Relaxed structures from a DFT study of Sn on Si's site next to a vacancy of Si in Si (Fd-3m)

They can include metastable forms and reference structures, such as a clean host or a free molecule. Learned potentials proposed many of the starting structures, and made any amorphous part.

A periodic cell (Si214Sn, charge -1, net moment 1 μB), relaxed in HSE06:
215
Lattice="16.3327 0 0 0 0 16.3327 0 -16.3327 0" pbc="T T T"
Si 3.304 -13.028 0.62
Si 6.112 -15.66 0.671
Si 11.588 -15.655 0.691
Si 8.843 -12.934 0.679
Si 14.273 -12.927 0.683
Si 0.673 -10.22 0.671
Si 6.098 -10.235 0.665
Si 11.562 -10.201 0.679
Si 3.399 -7.489 0.679
Si 8.853 -7.48 0.677
Si 14.294 -7.481 0.682
Si 6.132 -4.77 0.679
Si 0.678 -4.746 0.691
Si 11.617 -4.716 0.684
Si 3.406 -2.059 0.684
Si 8.852 -2.039 0.682
Si 14.42 -1.915 0.754
Si 15.58 -14.411 1.954
Si 4.712 -14.316 2.009
Si 10.21 -14.295 2.038
Si 2.017 -11.62 2.009
Si 7.465 -11.584 2.034
Si 12.921 -11.56 2.041
Si 4.749 -8.868 2.034
Si 15.652 -8.852 2.036
Si 10.198 -8.849 2.042
Si 2.038 -6.123 2.038
Si 7.484 -6.135 2.042
Si 12.927 -6.126 2.047
Si 4.773 -3.412 2.041
Si 10.207 -3.405 2.047
Si 1.919 -0.752 1.953
Si 7.48 -0.681 2.036
Si 15.628 -3.422 2.08
Si 12.911 -0.705 2.079
Si 3.312 -15.695 3.317
Si 0.639 -13.02 3.318
Si 8.842 -15.655 3.399
Si 14.251 -15.657 3.425
Si 6.089 -12.953 3.377
Si 11.565 -12.93 3.402
Si 3.38 -10.244 3.377
Si 8.831 -10.218 3.394
Si 14.288 -10.211 3.4
Si 0.678 -7.49 3.399
Si 6.115 -7.502 3.395
Si 11.562 -7.49 3.403
Si 3.403 -4.768 3.402
Si 8.843 -4.77 3.403
Si 14.284 -4.788 3.426
Si 0.677 -2.082 3.425
Si 6.122 -2.045 3.4
Si 11.545 -2.048 3.426
Si 2.017 -14.316 4.724
Si 7.465 -14.297 4.747
Si 4.751 -11.582 4.748
Si 15.648 -11.614 4.72
Si 2.036 -8.867 4.747
Si 4.718 -0.685 4.719
Si 12.912 -14.289 4.783
Si 10.198 -11.572 4.759
Si 7.48 -8.853 4.76
Si 12.929 -8.848 4.766
Si 4.761 -6.135 4.759
Si 10.207 -6.126 4.769
Si 15.651 -6.141 4.777
Si 2.044 -3.422 4.783
Si 7.484 -3.404 4.766
Si 12.924 -3.409 4.773
Si 10.192 -0.682 4.777
Si 15.643 -0.69 4.759
Si 0.672 -15.661 6.117
Si 6.1 -15.664 6.098
Si 11.556 -15.655 6.136
Si 3.383 -12.949 6.094
Si 8.832 -12.937 6.113
Si 14.286 -12.93 6.125
Si 0.669 -10.233 6.098
Si 6.115 -10.218 6.113
Si 11.562 -10.21 6.122
Si 3.396 -7.5 6.114
Si 8.843 -7.49 6.124
Si 14.288 -7.492 6.136
Si 0.678 -4.777 6.136
Si 6.122 -4.77 6.122
Si 11.568 -4.765 6.138
Si 3.402 -2.046 6.125
Si 8.841 -2.045 6.136
Si 14.288 -2.045 6.129
Si 4.754 -14.296 7.466
Si 10.198 -14.289 7.485
Si 15.651 -14.293 7.482
Si 2.037 -11.579 7.466
Si 7.482 -11.57 7.477
Si 12.929 -11.564 7.487
Si 4.763 -8.851 7.478
Si 15.655 -8.855 7.48
Si 10.209 -8.845 7.488
Si 2.044 -6.135 7.486
Si 7.488 -6.124 7.488
Si 12.935 -6.12 7.501
Si 4.769 -3.404 7.487
Si 10.213 -3.398 7.501
Si 15.653 -3.403 7.492
Si 2.04 -0.682 7.482
Si 7.478 -0.678 7.48
Si 12.93 -0.68 7.492
Si 3.403 -15.652 8.84
Si 14.293 -15.651 8.85
Si 0.68 -12.929 8.84
Si 6.12 -12.935 8.831
Si 11.564 -12.929 8.845
Si 3.398 -10.213 8.831
Si 8.845 -10.208 8.844
Si 14.289 -10.197 8.846
Si 6.124 -7.488 8.844
Si 3.404 -4.769 8.845
Si 0.682 -2.039 8.85
Si 6.135 -2.044 8.846
Si 8.855 -15.655 8.852
Si 0.678 -7.478 8.852
Si 11.57 -7.482 8.854
Si 8.851 -4.762 8.854
Si 14.296 -4.753 8.866
Si 11.579 -2.037 8.866
Si 2.045 -14.288 10.202
Si 7.492 -14.288 10.195
Si 12.93 -14.286 10.207
Si 4.765 -11.568 10.194
Si 10.21 -11.562 10.209
Si 15.655 -11.556 10.195
Si 2.045 -8.841 10.195
Si 7.49 -8.843 10.207
Si 12.937 -8.832 10.218
Si 4.771 -6.122 10.209
Si 10.218 -6.115 10.219
Si 15.664 -6.099 10.234
Si 2.047 -3.402 10.207
Si 7.501 -3.395 10.218
Si 12.95 -3.383 10.238
Si 4.777 -0.678 10.196
Si 10.233 -0.669 10.234
Si 15.661 -0.671 10.215
Si 14.288 -12.911 11.548
Si 3.421 -2.044 11.549
Si 6.141 -15.651 11.554
Si 0.69 -15.642 11.572
Si 11.615 -15.648 11.612
Si 3.409 -12.923 11.559
Si 8.849 -12.928 11.565
Si 0.682 -10.191 11.554
Si 6.126 -10.207 11.562
Si 11.572 -10.198 11.573
Si 3.404 -7.484 11.565
Si 8.853 -7.48 11.571
Si 14.297 -7.465 11.585
Si 6.135 -4.76 11.573
Si 11.582 -4.751 11.583
Si 0.685 -4.718 11.612
Si 8.867 -2.036 11.585
Si 14.316 -2.016 11.608
Si 4.788 -14.284 12.906
Si 10.211 -14.288 12.931
Si 15.656 -14.25 12.906
Si 7.49 -11.562 12.929
Si 12.93 -11.565 12.929
Si 2.049 -11.544 12.905
Si 4.771 -8.843 12.929
Si 10.218 -8.831 12.937
Si 15.655 -8.842 12.932
Si 2.045 -6.122 12.932
Si 7.502 -6.114 12.937
Si 4.768 -3.402 12.929
Si 2.082 -0.676 12.907
Si 7.491 -0.678 12.933
Si 12.953 -6.089 12.954
Si 10.244 -3.379 12.955
Si 15.694 -3.313 13.014
Si 13.021 -0.638 13.015
Si 8.852 -15.651 14.295
Si 3.421 -15.628 14.252
Si 0.705 -12.91 14.251
Si 6.126 -12.927 14.284
Si 11.56 -12.92 14.29
Si 3.406 -10.206 14.284
Si 8.849 -10.197 14.289
Si 14.295 -10.21 14.293
Si 0.681 -7.48 14.295
Si 6.135 -7.483 14.289
Si 11.583 -7.465 14.298
Si 3.413 -4.773 14.29
Si 8.868 -4.749 14.298
Si 14.316 -4.712 14.322
Si 6.123 -2.038 14.293
Si 11.621 -2.016 14.322
Si 14.413 -15.58 14.379
Si 0.753 -1.922 14.378
Si 1.913 -14.418 15.577
Si 7.481 -14.294 15.65
Si 12.927 -14.273 15.648
Si 4.716 -11.617 15.647
Si 15.655 -11.587 15.64
Si 2.039 -8.852 15.65
Si 2.06 -3.406 15.649
Si 4.745 -0.678 15.641
Si 10.201 -11.562 15.653
Si 7.48 -8.853 15.655
Si 12.934 -8.843 15.653
Si 4.771 -6.132 15.653
Si 10.235 -6.097 15.666
Si 15.66 -6.113 15.661
Si 7.49 -3.399 15.653
Si 13.029 -3.304 15.711
Si 10.22 -0.673 15.661
Sn 0 0 16.331

A periodic cell (Si214Sn, charge -1, net moment 1 μB), relaxed in HSE06:
215
Lattice="16.3327 0 0 0 0 16.3327 0 -16.3327 0" pbc="T T T"
Si 0.683 -15.654 0.675
Si 11.586 -15.658 0.66
Si 6.137 -15.649 0.686
Si 3.403 -12.923 0.684
Si 8.855 -12.931 0.676
Si 14.299 -12.944 0.659
Si 0.678 -10.214 0.674
Si 6.125 -10.204 0.684
Si 11.572 -10.214 0.674
Si 3.395 -7.475 0.696
Si 8.844 -7.485 0.682
Si 14.29 -7.496 0.678
Si 0.679 -4.76 0.684
Si 6.114 -4.756 0.694
Si 11.566 -4.765 0.678
Si 3.4 -2.039 0.685
Si 8.852 -2.039 0.672
Si 14.296 -2.042 0.675
Si 4.767 -14.289 2.043
Si 10.219 -14.298 2.026
Si 15.654 -14.295 2.037
Si 2.043 -11.558 2.043
Si 7.489 -11.569 2.039
Si 12.938 -11.579 2.025
Si 10.208 -8.85 2.037
Si 4.761 -8.841 2.047
Si 15.655 -8.84 2.047
Si 7.478 -6.123 2.045
Si 12.93 -6.131 2.037
Si 10.196 -3.406 2.035
Si 15.65 -3.4 2.046
Si 2.037 -0.68 2.046
Si 7.481 -0.683 2.049
Si 12.933 -0.683 2.036
Si 2.034 -6.11 2.062
Si 4.747 -3.396 2.061
Si 14.294 -15.656 3.404
Si 3.401 -15.649 3.405
Si 8.847 -15.65 3.392
Si 0.68 -12.923 3.395
Si 6.123 -12.923 3.404
Si 11.573 -12.933 3.392
Si 3.395 -10.192 3.412
Si 8.844 -10.206 3.403
Si 14.29 -10.21 3.392
Si 0.666 -7.458 3.429
Si 6.114 -7.476 3.412
Si 11.563 -7.486 3.401
Si 8.832 -4.759 3.407
Si 14.285 -4.766 3.401
Si 3.378 -4.74 3.438
Si 0.672 -2.033 3.414
Si 6.098 -2.03 3.427
Si 11.555 -2.043 3.386
Si 12.906 -3.409 4.738
Si 2.042 -14.281 4.754
Si 7.488 -14.29 4.758
Si 12.93 -14.291 4.759
Si 4.76 -11.559 4.766
Si 10.21 -11.571 4.756
Si 15.654 -11.562 4.756
Si 12.93 -8.851 4.756
Si 2.034 -8.826 4.778
Si 7.478 -8.843 4.764
Si 4.749 -6.112 4.776
Si 10.194 -6.126 4.762
Si 15.648 -6.077 4.811
Si 2.01 -3.377 4.815
Si 7.466 -3.398 4.773
Si 4.72 -0.676 4.809
Si 10.196 -0.683 4.75
Si 15.641 -0.683 4.781
Si 0.684 -15.634 6.121
Si 6.125 -15.647 6.125
Si 11.549 -15.649 6.105
Si 3.403 -12.926 6.125
Si 8.845 -12.925 6.123
Si 14.291 -12.921 6.114
Si 0.679 -10.204 6.128
Si 6.114 -10.193 6.131
Si 11.566 -10.209 6.123
Si 8.832 -7.481 6.129
Si 14.285 -7.487 6.121
Si 3.378 -7.449 6.147
Si 11.56 -4.77 6.118
Si 6.094 -4.744 6.144
Si 14.252 -2.066 6.105
Si 8.841 -2.041 6.124
Si 0.621 -4.665 6.223
Si 3.318 -1.999 6.214
Si 12.907 -0.684 7.444
Si 4.784 -14.272 7.483
Si 10.208 -14.291 7.48
Si 15.649 -14.287 7.467
Si 2.039 -11.57 7.489
Si 7.486 -11.558 7.483
Si 12.932 -11.572 7.482
Si 10.196 -8.853 7.482
Si 4.747 -8.826 7.491
Si 15.65 -8.842 7.488
Si 2.01 -6.073 7.51
Si 7.466 -6.114 7.49
Si 12.906 -6.149 7.478
Si 4.725 -3.377 7.51
Si 10.203 -3.406 7.482
Si 7.483 -0.679 7.487
Si 15.578 -3.274 7.614
Si 1.954 -0.609 7.607
Si 14.379 -15.772 8.774
Si 8.85 -15.654 8.845
Si 11.613 -12.975 8.842
Si 0.692 -12.948 8.849
Si 6.137 -12.917 8.849
Si 3.4 -10.203 8.849
Si 8.852 -10.216 8.849
Si 14.296 -10.213 8.846
Si 11.555 -7.502 8.845
Si 8.841 -4.764 8.847
Si 14.252 -4.783 8.822
Si 11.573 -2.051 8.837
Si 3.426 -15.611 8.851
Si 0.672 -7.473 8.854
Si 6.098 -7.46 8.858
Si 3.318 -4.673 8.888
Si 6.118 -2.032 8.855
Sn 16.329 -1.359 9.528
Si 13.015 -14.381 10.165
Si 2.08 -14.272 10.232
Si 7.492 -14.29 10.207
Si 4.778 -11.552 10.209
Si 10.235 -11.594 10.196
Si 15.661 -11.581 10.199
Si 12.933 -8.851 10.205
Si 2.037 -8.841 10.208
Si 7.481 -8.839 10.205
Si 4.72 -6.079 10.212
Si 10.196 -6.137 10.205
Si 15.641 -6.106 10.205
Si 7.483 -3.4 10.208
Si 12.907 -3.443 10.203
Si 4.76 -0.671 10.217
Si 10.215 -0.689 10.198
Si 1.954 -3.281 10.279
Si 0.755 -15.779 11.441
Si 14.379 -2.114 11.448
Si 11.608 -15.677 11.543
Si 14.323 -12.981 11.543
Si 6.13 -15.648 11.572
Si 3.427 -12.905 11.575
Si 8.867 -12.94 11.564
Si 0.683 -10.213 11.566
Si 6.137 -10.202 11.572
Si 11.586 -10.228 11.562
Si 3.401 -7.483 11.572
Si 8.847 -7.496 11.571
Si 14.294 -7.484 11.565
Si 0.684 -4.766 11.586
Si 6.125 -4.763 11.573
Si 11.549 -4.782 11.571
Si 3.426 -2.037 11.609
Si 8.85 -2.042 11.566
Si 15.712 -14.389 12.831
Si 13.015 -0.723 12.839
Si 4.773 -14.284 12.936
Si 10.239 -14.31 12.91
Si 2.048 -11.567 12.932
Si 7.501 -11.573 12.924
Si 12.955 -11.605 12.906
Si 10.219 -8.861 12.922
Si 15.654 -8.85 12.926
Si 4.767 -8.845 12.931
Si 2.042 -6.133 12.939
Si 7.488 -6.129 12.931
Si 12.93 -6.128 12.929
Si 4.784 -3.405 12.948
Si 10.208 -3.407 12.929
Si 15.649 -3.421 12.933
Si 2.08 -0.656 12.948
Si 7.492 -0.681 12.93
Si 14.323 -15.677 14.239
Si 0.685 -12.977 14.243
Si 11.613 -2.046 14.245
Si 8.867 -15.656 14.28
Si 3.427 -15.645 14.315
Si 6.139 -12.929 14.292
Si 11.584 -12.943 14.278
Si 3.403 -10.203 14.297
Si 8.855 -10.212 14.289
Si 14.299 -10.229 14.276
Si 0.68 -7.493 14.297
Si 6.123 -7.483 14.297
Si 11.573 -7.496 14.287
Si 3.403 -4.763 14.294
Si 8.845 -4.765 14.296
Si 14.291 -4.773 14.3
Si 0.692 -2.039 14.272
Si 6.137 -2.039 14.303
Si 7.501 -14.296 15.647
Si 12.955 -14.314 15.615
Si 10.219 -11.578 15.642
Si 15.667 -11.596 15.624
Si 12.938 -8.862 15.641
Si 10.21 -6.131 15.649
Si 2.039 -3.399 15.65
Si 12.932 -3.406 15.649
Si 10.235 -0.692 15.626
Si 15.661 -0.688 15.639
Si 2.048 -14.288 15.653
Si 4.77 -11.568 15.652
Si 2.043 -8.844 15.662
Si 7.489 -8.849 15.651
Si 4.76 -6.121 15.662
Si 15.653 -6.131 15.659
Si 7.486 -3.405 15.662
Si 4.778 -0.679 15.668
